Relaxed structures: Pbcn V2C(010) on Pnma Pd3B(110)

2 cells of V2C(010) on 1 of Pd3B(110), with [001] along [001]; the film is strained by +4.1% and −2.9% in the plane and −0.4% along its normal. The learned potential PET-MAD placed the film on the substrate, for up to three pairs of terminations. DFT then relaxed up to 6 Å on each side of the interface, with the rest of the substrate held and the rest of the film rigid, and the same atoms of each slab alone.

The interface (12 B, 20 C, 36 Pd and 40 V atoms), relaxed in r2SCAN+rVV10:
108
Lattice="4.8517 0 0 0 9.3727 0 0 0 40.32" pbc="T T F"
Pd 4.115 5.835 6.676
Pd 0.986 3.805 7.457
B 2.233 2.295 7.874
Pd 1.74 6.585 7.89
Pd 1.718 0.211 8.013
Pd 4.172 1.657 8.148
Pd 4.145 8.193 8.091
B 4.68 6.204 8.587
Pd 3.34 4.216 8.702
B 0.347 0.403 9.648
Pd 1.521 2.269 9.78
Pd 0.799 4.964 10.107
Pd 3.319 6.506 10.238
Pd 0.916 7.838 10.272
Pd 3.241 0.042 10.449
B 2.777 4.495 10.75
Pd 3.975 2.695 10.946
Pd 0.853 0.653 11.865
B 2.121 8.286 12.011
Pd 1.664 3.372 12.326
Pd 4.005 4.93 12.489
Pd 1.579 6.258 12.5
Pd 4.09 7.816 12.663
B 4.537 2.894 12.991
Pd 3.272 1.124 13.122
Pd 1.579 8.466 14.088
B 0.315 6.696 14.22
Pd 0.727 1.79 14.579
Pd 3.211 3.282 14.671
Pd 0.838 4.656 14.724
Pd 3.179 6.241 14.908
B 2.739 1.306 15.155
Pd 4.047 8.979 15.402
Pd 0.787 6.89 16.255
B 2.063 5.205 16.576
Pd 1.8 0.351 16.745
Pd 3.989 4.415 16.889
Pd 1.568 3.16 17.026
B 3.722 8.871 17.445
Pd 4.11 1.632 17.575
Pd 3.117 6.891 17.814
B 0.041 3.353 18.632
Pd 0.872 5.439 18.601
Pd 0.608 8.269 18.567
Pd 1.348 1.862 19.446
Pd 3.252 4.386 19.502
Pd 3.117 9.18 19.468
B 1.487 6.725 20.131
V 4.053 6.653 20.744
V 3.939 1.98 20.792
C 2.337 3.06 20.842
C 2.421 7.744 20.841
V 0.772 4.229 20.911
V 0.721 8.776 20.992
C 4.735 0.76 22.197
C 4.742 5.431 22.242
V 1.508 1.907 22.302
V 3.171 4.236 22.32
V 3.151 8.898 22.309
V 1.497 6.58 22.373
V 3.924 1.924 23.63
V 3.932 6.623 23.643
C 2.334 0.742 23.722
V 0.739 4.227 23.657
C 2.349 5.405 23.738
V 0.727 8.948 23.659
C 4.754 3.071 25.099
C 4.753 7.772 25.101
V 1.498 1.891 25.176
V 3.163 4.264 25.185
V 1.498 6.58 25.173
V 3.159 8.965 25.184
V 3.928 1.899 26.511
V 0.731 4.257 26.513
V 3.928 6.585 26.511
V 0.731 8.943 26.513
C 2.33 3.079 26.582
C 2.33 7.765 26.582
C 4.756 0.735 27.968
V 1.481 1.914 28.022
V 3.179 4.241 28.023
C 4.756 5.421 27.968
V 1.481 6.601 28.022
V 3.179 8.927 28.023
C 2.326 0.74 29.428
V 3.914 1.905 29.363
V 0.75 4.239 29.352
C 2.326 5.427 29.428
V 3.914 6.592 29.363
V 0.75 8.926 29.352
C 4.761 3.074 30.777
V 3.167 4.238 30.835
C 4.761 7.761 30.777
V 3.167 8.925 30.835
V 1.495 1.89 30.902
V 1.495 6.576 30.902
V 3.925 1.952 32.237
V 0.689 4.282 32.202
V 3.925 6.638 32.237
V 0.689 8.968 32.202
C 2.315 3.128 32.324
C 2.315 7.814 32.324
V 3.089 4.606 33.448
V 3.089 9.292 33.448
V 1.446 1.831 33.549
V 1.446 6.518 33.549
C 4.759 0.75 33.69
C 4.759 5.437 33.69

The strained slab of Pbcn V2C(010) alone (20 C and 40 V atoms), relaxed in r2SCAN+rVV10:
60
Lattice="4.8517 0 0 0 9.3727 0 0 0 25.92" pbc="T T F"
C 2.324 3.089 6.511
C 2.324 7.775 6.511
V 3.877 2.096 6.693
V 0.763 4.071 6.7
V 3.877 6.783 6.693
V 0.763 8.757 6.7
C 4.747 0.745 7.875
C 4.747 5.431 7.875
V 1.51 1.927 8.004
V 3.132 4.251 8.004
V 1.51 6.613 8.004
V 3.132 8.937 8.004
V 3.932 1.92 9.335
V 0.709 4.26 9.341
V 3.932 6.607 9.335
V 0.709 8.946 9.341
C 2.322 0.746 9.428
C 2.322 5.432 9.428
C 4.744 3.086 10.793
C 4.744 7.773 10.793
V 1.486 1.899 10.865
V 3.15 4.275 10.866
V 1.486 6.585 10.865
V 3.15 8.962 10.866
V 3.915 1.907 12.2
V 0.717 4.265 12.202
V 3.915 6.593 12.2
V 0.717 8.951 12.202
C 2.316 3.087 12.271
C 2.316 7.773 12.271
C 4.742 0.742 13.657
V 1.468 1.922 13.711
V 3.166 4.248 13.713
C 4.742 5.429 13.657
V 1.468 6.609 13.711
V 3.166 8.935 13.713
V 0.737 4.247 15.041
V 0.737 8.933 15.041
C 2.313 0.748 15.117
V 3.9 1.913 15.052
C 2.313 5.434 15.117
V 3.9 6.6 15.052
C 4.748 3.082 16.466
V 3.153 4.246 16.524
C 4.748 7.769 16.466
V 3.153 8.932 16.524
V 1.482 1.898 16.591
V 1.482 6.584 16.591
V 3.911 1.96 17.926
V 0.675 4.29 17.892
V 3.911 6.646 17.926
V 0.675 8.976 17.892
C 2.301 3.135 18.013
C 2.301 7.822 18.013
V 3.076 4.613 19.137
V 3.076 9.3 19.137
V 1.432 1.839 19.239
V 1.432 6.526 19.239
C 4.745 0.758 19.38
C 4.745 5.445 19.38

The interface (12 B, 20 C, 36 Pd and 40 V atoms), relaxed in r2SCAN+rVV10:
108
Lattice="4.8517 0 0 0 9.3727 0 0 0 40.32" pbc="T T F"
Pd 0.986 3.731 6.939
B 2.146 2.156 7.284
Pd 1.616 6.48 7.396
Pd 1.613 0.136 7.51
Pd 4.049 8.049 7.535
Pd 4.102 1.644 7.643
B 4.583 6.129 8.044
Pd 3.38 4.351 8.062
B 0.339 0.459 9.204
Pd 1.556 2.288 9.228
Pd 0.801 4.946 9.591
Pd 3.29 6.507 9.74
Pd 0.877 7.854 9.735
Pd 3.226 0.032 9.895
B 2.784 4.48 10.171
Pd 3.988 2.717 10.379
Pd 0.854 0.675 11.335
B 2.113 8.278 11.466
Pd 1.659 3.393 11.809
Pd 4.005 4.93 11.947
Pd 1.579 6.258 11.957
Pd 4.09 7.816 12.121
B 4.537 2.894 12.449
Pd 3.272 1.124 12.58
Pd 1.579 8.466 13.546
B 0.315 6.696 13.677
Pd 0.762 1.774 14.005
Pd 3.268 3.335 14.171
Pd 0.827 4.657 14.191
Pd 3.209 6.212 14.343
B 2.745 1.298 14.638
Pd 4.015 8.904 14.786
Pd 0.915 6.846 15.768
B 2.101 5.064 15.875
Pd 1.675 0.207 16.212
Pd 3.962 1.752 16.388
Pd 1.56 3.07 16.409
Pd 4.022 4.631 16.613
B 4.57 9.045 16.831
Pd 3.376 7.317 16.976
B 0.19 3.449 18.069
Pd 1.466 5.198 18.068
Pd 1.018 7.942 18.363
Pd 3.325 0.161 18.554
Pd 0.761 1.507 18.593
Pd 3.026 3.083 19.012
Pd 4.043 6.082 19.25
B 2.668 7.86 19.889
V 0.277 3.492 20.515
C 3.455 4.559 20.562
V 1.853 5.783 20.61
C 3.382 9.138 20.617
V 1.857 1.076 20.714
V 0.177 8.076 20.693
V 4.272 1.103 21.847
V 2.613 3.328 21.885
C 1.048 4.577 21.983
V 4.311 5.804 21.951
V 2.546 8.048 22.089
C 0.979 9.277 22.059
C 3.479 2.225 23.377
V 0.211 3.417 23.446
C 3.463 6.88 23.45
V 1.879 1.05 23.483
V 1.869 5.695 23.474
V 0.186 8.099 23.507
V 4.295 1.032 24.798
V 2.635 3.419 24.799
V 4.309 5.704 24.82
V 2.619 8.082 24.845
C 1.035 2.233 24.872
C 1.035 6.891 24.889
V 1.889 1.058 26.331
V 0.191 3.384 26.329
C 3.466 4.564 26.275
V 1.889 5.744 26.331
V 0.191 8.07 26.329
C 3.466 9.25 26.275
V 4.316 1.053 27.684
V 2.616 3.383 27.678
C 1.04 4.563 27.735
V 4.316 5.739 27.684
V 2.616 8.07 27.678
C 1.04 9.249 27.735
C 3.465 2.218 29.113
C 3.465 6.904 29.113
V 1.882 1.04 29.177
V 0.197 3.397 29.178
V 1.882 5.726 29.177
V 0.197 8.083 29.178
V 4.313 1.021 30.511
V 2.618 3.412 30.513
V 4.313 5.708 30.511
V 2.618 8.098 30.513
C 1.039 2.216 30.571
C 1.039 6.902 30.571
C 3.468 4.558 31.958
C 3.468 9.245 31.958
V 1.904 1.13 32.065
V 0.179 3.302 32.064
V 1.904 5.816 32.065
V 0.179 7.988 32.064
V 4.396 1.011 33.25
V 2.541 3.414 33.246
V 4.396 5.697 33.25
V 2.541 8.1 33.246
C 1.043 4.557 33.446
C 1.043 9.243 33.446

The strained slab of Pbcn V2C(010) alone (20 C and 40 V atoms), relaxed in r2SCAN+rVV10:
60
Lattice="4.8517 0 0 0 9.3727 0 0 0 25.92" pbc="T T F"
V 1.889 0.974 6.649
V 0.208 3.503 6.649
C 3.475 4.582 6.601
V 1.889 5.66 6.649
V 0.208 8.189 6.649
C 3.475 9.268 6.601
V 4.353 1.157 7.861
V 2.597 3.319 7.861
V 4.353 5.844 7.861
V 2.597 8.005 7.861
C 1.049 4.582 8.027
C 1.049 9.268 8.027
V 1.89 1.058 9.439
C 3.475 2.239 9.372
V 0.208 3.419 9.438
V 1.89 5.744 9.439
C 3.475 6.925 9.372
V 0.208 8.106 9.438
V 4.314 1.046 10.77
C 1.05 2.239 10.843
V 2.636 3.432 10.768
V 4.314 5.733 10.77
C 1.05 6.925 10.843
V 2.636 8.118 10.769
C 3.476 4.582 12.232
C 3.476 9.269 12.232
V 1.899 1.076 12.287
V 0.201 3.403 12.286
V 1.899 5.763 12.287
V 0.201 8.089 12.286
V 4.326 1.072 13.64
V 2.626 3.402 13.634
V 4.326 5.758 13.64
V 2.626 8.089 13.634
C 1.05 4.582 13.692
C 1.05 9.268 13.692
V 1.892 1.058 15.134
C 3.475 2.237 15.069
V 0.207 3.416 15.134
V 1.892 5.745 15.134
C 3.475 6.923 15.069
V 0.207 8.102 15.134
V 4.323 1.04 16.467
C 1.049 2.235 16.527
V 2.628 3.43 16.469
V 4.323 5.726 16.467
C 1.049 6.921 16.527
V 2.628 8.117 16.469
C 3.478 4.577 17.915
C 3.478 9.264 17.915
V 1.914 1.149 18.022
V 0.189 3.321 18.02
V 1.914 5.835 18.022
V 0.189 8.007 18.02
V 4.407 1.03 19.206
V 2.551 3.433 19.203
V 4.407 5.716 19.206
V 2.551 8.119 19.203
C 1.053 4.576 19.402
C 1.053 9.262 19.402

The interface (12 B, 20 C, 36 Pd and 40 V atoms), relaxed in r2SCAN+rVV10:
108
Lattice="4.8517 0 0 0 9.3727 0 0 0 40.32" pbc="T T F"
Pd 0.986 3.731 6.911
B 2.146 2.156 7.255
Pd 1.616 6.48 7.368
Pd 1.613 0.136 7.482
Pd 4.049 8.049 7.507
Pd 4.102 1.644 7.614
Pd 3.38 4.351 8.034
B 4.583 6.129 8.016
B 0.339 0.459 9.176
Pd 1.556 2.288 9.2
Pd 0.801 4.946 9.562
Pd 3.29 6.507 9.712
Pd 0.877 7.854 9.707
Pd 3.226 0.032 9.867
B 2.784 4.48 10.143
Pd 3.988 2.717 10.351
Pd 0.854 0.675 11.307
B 2.113 8.278 11.438
Pd 1.659 3.393 11.781
Pd 4.005 4.93 11.919
Pd 1.579 6.258 11.929
Pd 4.09 7.816 12.093
B 4.537 2.894 12.421
Pd 3.272 1.124 12.552
Pd 1.579 8.466 13.518
B 0.315 6.696 13.649
Pd 0.762 1.774 13.977
Pd 3.259 3.336 14.139
Pd 0.83 4.662 14.157
Pd 3.21 6.212 14.319
B 2.749 1.287 14.609
Pd 4.012 8.866 14.778
B 2.134 5.058 15.835
Pd 0.932 6.843 15.755
Pd 1.673 0.212 16.174
Pd 3.98 1.745 16.316
Pd 1.559 3.09 16.395
Pd 4.073 4.637 16.572
B 4.551 9.051 16.817
Pd 3.389 7.287 17.028
Pd 1.579 5.258 18.051
B 0.263 3.58 18.175
Pd 0.945 7.987 18.313
Pd 3.248 0.211 18.515
Pd 0.747 1.515 18.558
Pd 3.081 3.069 18.772
Pd 4.118 5.708 19.277
B 2.483 8.28 19.952
V 0.255 3.521 20.546
V 1.678 6.203 20.588
C 3.38 7.169 20.574
V 0.169 8.264 20.644
V 2.032 1.249 20.68
C 3.5 2.512 20.702
C 0.988 4.85 21.899
C 1 0.149 22.011
V 2.621 3.695 22.028
V 4.199 6.037 22.024
V 4.293 1.308 22.085
V 2.569 8.33 22.177
V 1.831 1.376 23.403
V 0.178 3.686 23.367
V 1.793 6.002 23.381
V 0.161 8.346 23.432
C 3.43 0.181 23.505
C 3.415 4.852 23.467
C 0.983 2.53 24.844
V 4.242 1.337 24.934
V 2.579 3.704 24.922
V 4.235 6 24.922
C 0.987 7.175 24.855
V 2.572 8.387 24.938
V 1.806 1.331 26.262
C 3.405 2.509 26.332
V 0.152 3.689 26.261
V 1.806 6.017 26.262
C 3.405 7.195 26.332
V 0.152 8.375 26.261
C 0.98 0.167 27.718
C 0.98 4.853 27.718
V 4.255 1.347 27.773
V 2.557 3.674 27.772
V 4.255 6.034 27.773
V 2.557 8.36 27.772
V 1.826 1.349 29.102
V 0.138 3.682 29.113
V 1.826 6.035 29.102
V 0.138 8.369 29.113
C 3.402 0.161 29.178
C 3.402 4.847 29.178
C 0.985 2.514 30.527
C 0.985 7.2 30.527
V 4.242 1.35 30.584
V 4.242 6.036 30.584
V 2.571 3.698 30.652
V 2.571 8.384 30.652
V 1.764 1.306 31.952
V 0.148 3.636 31.986
V 1.764 5.992 31.952
V 0.148 8.322 31.986
C 3.39 2.46 32.074
C 3.39 7.146 32.074
V 4.165 0.982 33.198
V 4.165 5.669 33.198
V 2.521 3.756 33.299
V 2.521 8.443 33.299
C 0.983 0.151 33.44
C 0.983 4.837 33.44
